Relaxed crystal structures

LaRu2B2 (I4/mmm), relaxed in r2SCAN:
{"group": "I4/mmm", "cell": {"a": 4.027, "c": 9.905}, "sites": [["La", "2a", 0, 0, 0], ["Ru", "4d", 0, 0.5, 0.25], ["B", "4e", 0, 0, 0.3129]]}

LaRu2C2 (I4/mmm), relaxed in r2SCAN:
{"group": "I4/mmm", "cell": {"a": 3.774, "c": 10.299}, "sites": [["La", "2a", 0, 0, 0], ["Ru", "4d", 0, 0.5, 0.25], ["C", "4e", 0, 0, 0.3335]]}

LaTc2C2 (I4/mmm), no spin, relaxed in r2SCAN:
{"group": "I4/mmm", "cell": {"a": 3.855, "c": 10.431}, "sites": [["La", "2a", 0, 0, 0], ["Tc", "4d", 0, 0.5, 0.25], ["C", "4e", 0, 0, 0.3236]]}

Ta2RuB2 (I4/mmm), relaxed in r2SCAN:
{"group": "I4/mmm", "cell": {"a": 4.796, "c": 5.678}, "sites": [["Ru", "2a", 0, 0, 0], ["Ta", "4d", 0, 0.5, 0.25], ["B", "4e", 0, 0, 0.3591]]}

Ta2ZnB2 (I4/mmm), no spin, relaxed in r2SCAN:
{"group": "I4/mmm", "cell": {"a": 4.598, "c": 5.993}, "sites": [["Zn", "2a", 0, 0, 0], ["Ta", "4d", 0, 0.5, 0.25], ["B", "4e", 0, 0, 0.3513]]}

RuOs2B2 (I4/mmm), relaxed in r2SCAN:
{"group": "I4/mmm", "cell": {"a": 3.771, "c": 8.166}, "sites": [["Ru", "2a", 0, 0, 0], ["Os", "4d", 0, 0.5, 0.25], ["B", "4e", 0, 0, 0.3907]]}

Re2RuB2 (I4/mmm), no spin, relaxed in r2SCAN:
{"group": "I4/mmm", "cell": {"a": 4.312, "c": 6.186}, "sites": [["Ru", "2a", 0, 0, 0], ["Re", "4d", 0, 0.5, 0.25], ["B", "4e", 0, 0, 0.3603]]}
